Relaxed structures: Fm-3m Ag(111) on R-3 Mo3Te4(10-11)

20 cells of Ag(111) on 3 of Mo3Te4(10-11), with [1-21] along [1-210]; the film is strained by +2.8% and +2.2% in the plane and −1.8% along its normal. The learned potential PET-MAD placed the film on the substrate, for up to three pairs of terminations. DFT then relaxed up to 6 Å on each side of the interface, with the rest of the substrate held and the rest of the film rigid, and the same atoms of each slab alone.

The interface (Ag100Mo36Te48), relaxed in r2SCAN+rVV10:
184
Lattice="-7.424 7.1072 0 -6.494 -14.2145 0 0 0 38.4" pbc="T T F"
Te -5.327 -10.482 7.402
Te -5.637 -3.375 7.402
Te -5.947 3.732 7.402
Te -8.781 -9.19 8.078
Te -9.091 -2.083 8.078
Te -1.977 -2.083 8.078
Te -11.797 -6.829 8.374
Te -4.683 -6.829 8.374
Mo -10.443 -4.419 8.408
Mo -3.329 -4.419 8.408
Te -4.993 0.279 8.374
Mo -3.639 2.688 8.408
Te -8.207 -5.779 9.241
Te -8.517 1.329 9.241
Te -1.403 1.329 9.241
Mo -11.112 -9.379 9.556
Mo -11.422 -2.272 9.556
Mo -4.308 -2.272 9.556
Mo -5.349 -11.711 9.847
Mo -5.659 -4.604 9.847
Mo -5.969 2.504 9.847
Mo -8.88 -10.524 10.47
Mo -9.19 -3.417 10.47
Mo -2.076 -3.417 10.47
Mo -10.566 -5.809 10.718
Mo -3.452 -5.809 10.718
Mo -3.762 1.299 10.718
Te -6.319 -9.368 11.015
Te -6.629 -2.261 11.015
Te -6.939 4.846 11.015
Te -9.881 -8.341 11.861
Te -10.191 -1.233 11.861
Te -3.077 -1.233 11.861
Mo -11.504 -3.635 11.967
Mo -4.39 -3.635 11.967
Mo -4.7 3.473 11.967
Te -12.861 -6.003 12.19
Te -5.747 -6.003 12.19
Te -6.057 1.104 12.19
Te -8.794 -11.878 12.847
Te -9.104 -4.771 12.847
Te -9.414 2.336 12.847
Te -5.124 -10.091 14.522
Te -5.434 -2.984 14.522
Te -5.744 4.123 14.522
Te -8.472 -8.889 15.131
Te -1.644 -1.792 15.149
Te -8.777 -1.78 15.156
Mo -10.143 -4.139 15.4
Mo -3.021 -4.142 15.397
Mo -3.335 2.959 15.389
Te -11.439 -6.55 15.521
Te -4.338 -6.541 15.514
Te -4.642 0.552 15.518
Te -7.554 -12.601 16.239
Te -7.87 -5.461 16.276
Te -8.177 1.62 16.268
Mo -10.768 -9.094 16.671
Mo -11.092 -1.976 16.664
Mo -3.956 -1.984 16.675
Mo -12.419 -4.324 16.904
Mo -5.293 -4.313 16.916
Mo -5.592 2.778 16.925
Mo -8.505 -10.267 17.477
Mo -1.699 -3.151 17.5
Mo -8.846 -3.132 17.513
Mo -10.173 -5.503 17.765
Mo -3.059 -5.509 17.766
Mo -3.342 1.585 17.754
Te -5.959 -9.107 18.177
Te -6.248 -2.022 18.207
Te -6.535 5.07 18.229
Te -9.401 -8.045 18.924
Te -2.58 -0.947 18.94
Mo -11.15 -3.335 19.005
Mo -3.975 -3.329 19.013
Te -9.777 -0.95 18.971
Mo -4.25 3.755 19.004
Te -12.471 -5.737 19.277
Te -5.361 -5.713 19.276
Te -5.618 1.337 19.299
Te -8.31 -11.633 19.803
Te -8.968 2.577 19.811
Te -8.72 -4.464 19.85
Ag -5.933 -10.95 21.71
Ag -5.648 -3.175 21.671
Ag -11.313 -1.742 21.688
Ag -3.582 -1.075 21.698
Ag -5.244 4.673 21.736
Ag -6.739 -8.216 21.8
Ag -9.673 -7.418 21.806
Ag -6.379 -0.359 21.791
Ag -4.32 1.859 21.821
Ag -8.072 5.28 21.824
Ag -12.547 -6.798 21.899
Ag -4.692 -6.071 21.944
Ag -10.639 -4.561 21.887
Ag -8.436 -2.399 21.867
Ag -9.239 0.359 21.856
Ag -7.108 2.503 21.917
Ag -8.934 -10.125 21.96
Ag -7.486 -5.482 22.04
Ag -2.915 -3.801 21.999
Ag -1.473 0.883 21.971
Ag -7.569 -11.471 24.115
Ag -5.503 -9.382 24.077
Ag -11.265 -7.947 24.125
Ag -3.455 -7.245 24.13
Ag -9.306 -5.784 24.143
Ag -12.168 -5.084 24.145
Ag -7.205 -3.649 24.142
Ag -10.088 -2.942 24.145
Ag -5.149 -1.568 24.066
Ag -8.009 -0.806 24.128
Ag -3.177 0.593 24.127
Ag -5.986 1.287 24.149
Ag -8.883 2.041 24.137
Ag -6.832 4.161 24.145
Ag -8.386 -8.594 24.155
Ag -6.328 -6.568 24.211
Ag -4.392 -4.38 24.193
Ag -2.297 -2.2 24.16
Ag -0.233 -0.143 24.177
Ag -3.991 3.441 24.165
Ag -6.345 -12.672 26.443
Ag -7.18 -9.829 26.443
Ag -10.057 -9.119 26.443
Ag -5.139 -7.697 26.443
Ag -8.016 -6.986 26.443
Ag -10.892 -6.276 26.443
Ag -3.098 -5.565 26.443
Ag -5.974 -4.854 26.443
Ag -8.851 -4.144 26.443
Ag -11.728 -3.433 26.443
Ag -3.933 -2.722 26.443
Ag -6.81 -2.011 26.443
Ag -9.687 -1.301 26.443
Ag -1.892 -0.59 26.443
Ag -4.769 0.121 26.443
Ag -7.645 0.831 26.443
Ag -2.728 2.253 26.443
Ag -5.604 2.964 26.443
Ag -8.481 3.674 26.443
Ag -6.439 5.806 26.443
Ag -5.948 -11.013 28.754
Ag -8.825 -10.302 28.754
Ag -6.784 -8.17 28.754
Ag -9.66 -7.46 28.754
Ag -12.537 -6.749 28.754
Ag -4.742 -6.038 28.754
Ag -7.619 -5.327 28.754
Ag -10.496 -4.617 28.754
Ag -2.701 -3.906 28.754
Ag -5.578 -3.195 28.754
Ag -8.454 -2.484 28.754
Ag -11.331 -1.774 28.754
Ag -3.537 -1.063 28.754
Ag -6.413 -0.352 28.754
Ag -9.29 0.359 28.754
Ag -1.495 1.069 28.754
Ag -4.372 1.78 28.754
Ag -7.249 2.491 28.754
Ag -5.207 4.623 28.754
Ag -8.084 5.333 28.754
Ag -7.584 -11.486 31.066
Ag -5.542 -9.354 31.066
Ag -8.419 -8.644 31.066
Ag -11.296 -7.933 31.066
Ag -3.501 -7.222 31.066
Ag -6.378 -6.511 31.066
Ag -9.254 -5.801 31.066
Ag -12.131 -5.09 31.066
Ag -4.337 -4.379 31.066
Ag -7.213 -3.669 31.066
Ag -10.09 -2.958 31.066
Ag -2.295 -2.247 31.066
Ag -5.172 -1.536 31.066
Ag -8.049 -0.826 31.066
Ag -0.254 -0.115 31.066
Ag -3.131 0.596 31.066
Ag -6.007 1.306 31.066
Ag -8.884 2.017 31.066
Ag -3.966 3.439 31.066
Ag -6.843 4.149 31.066

The strained slab of Fm-3m Ag(111) alone (Ag100), relaxed in r2SCAN+rVV10:
100
Lattice="-7.424 7.1072 0 -6.494 -14.2145 0 0 0 22.4" pbc="T T F"
Ag -5.925 -11.017 6.588
Ag -8.802 -10.307 6.587
Ag -6.76 -8.175 6.588
Ag -9.636 -7.466 6.588
Ag -12.513 -6.751 6.588
Ag -4.72 -6.041 6.587
Ag -7.596 -5.33 6.588
Ag -10.471 -4.621 6.588
Ag -2.679 -3.911 6.587
Ag -5.556 -3.199 6.586
Ag -8.431 -2.485 6.59
Ag -11.312 -1.778 6.588
Ag -3.514 -1.067 6.588
Ag -6.391 -0.354 6.587
Ag -9.27 0.355 6.589
Ag -1.474 1.065 6.588
Ag -4.351 1.777 6.588
Ag -7.228 2.487 6.587
Ag -5.184 4.619 6.587
Ag -8.061 5.328 6.588
Ag -7.566 -11.49 8.893
Ag -5.528 -9.357 8.892
Ag -8.402 -8.647 8.892
Ag -11.278 -7.936 8.891
Ag -3.485 -7.226 8.892
Ag -6.362 -6.513 8.891
Ag -9.238 -5.805 8.892
Ag -12.114 -5.093 8.892
Ag -4.32 -4.381 8.892
Ag -7.195 -3.672 8.892
Ag -10.074 -2.962 8.891
Ag -2.28 -2.25 8.892
Ag -5.156 -1.539 8.891
Ag -8.034 -0.83 8.89
Ag -0.238 -0.118 8.891
Ag -3.114 0.593 8.892
Ag -5.991 1.304 8.892
Ag -8.867 2.015 8.892
Ag -3.949 3.436 8.892
Ag -6.825 4.146 8.892
Ag -6.333 -12.672 11.19
Ag -7.168 -9.829 11.19
Ag -10.045 -9.119 11.19
Ag -5.127 -7.697 11.19
Ag -8.004 -6.987 11.19
Ag -10.88 -6.276 11.19
Ag -3.086 -5.565 11.19
Ag -5.962 -4.854 11.19
Ag -8.839 -4.144 11.19
Ag -11.716 -3.433 11.19
Ag -3.921 -2.722 11.19
Ag -6.798 -2.011 11.19
Ag -9.674 -1.301 11.19
Ag -1.88 -0.59 11.19
Ag -4.757 0.121 11.19
Ag -7.633 0.831 11.19
Ag -2.715 2.253 11.19
Ag -5.592 2.964 11.19
Ag -8.469 3.674 11.19
Ag -6.427 5.806 11.19
Ag -5.936 -11.013 13.501
Ag -8.813 -10.302 13.501
Ag -6.772 -8.17 13.501
Ag -9.648 -7.46 13.501
Ag -12.525 -6.749 13.501
Ag -4.73 -6.038 13.501
Ag -7.607 -5.327 13.501
Ag -10.484 -4.617 13.501
Ag -2.689 -3.906 13.501
Ag -5.566 -3.195 13.501
Ag -8.442 -2.484 13.501
Ag -11.319 -1.774 13.501
Ag -3.525 -1.063 13.501
Ag -6.401 -0.352 13.501
Ag -9.278 0.359 13.501
Ag -1.483 1.069 13.501
Ag -4.36 1.78 13.501
Ag -7.237 2.491 13.501
Ag -5.195 4.623 13.501
Ag -8.072 5.333 13.501
Ag -7.572 -11.486 15.814
Ag -5.53 -9.354 15.814
Ag -8.407 -8.644 15.814
Ag -11.284 -7.933 15.814
Ag -3.489 -7.222 15.814
Ag -6.366 -6.511 15.814
Ag -9.242 -5.801 15.814
Ag -12.119 -5.09 15.814
Ag -4.324 -4.379 15.814
Ag -7.201 -3.669 15.814
Ag -10.078 -2.958 15.814
Ag -2.283 -2.247 15.814
Ag -5.16 -1.536 15.814
Ag -8.037 -0.826 15.814
Ag -0.242 -0.115 15.814
Ag -3.119 0.596 15.814
Ag -5.995 1.306 15.814
Ag -8.872 2.017 15.814
Ag -3.954 3.439 15.814
Ag -6.831 4.149 15.814
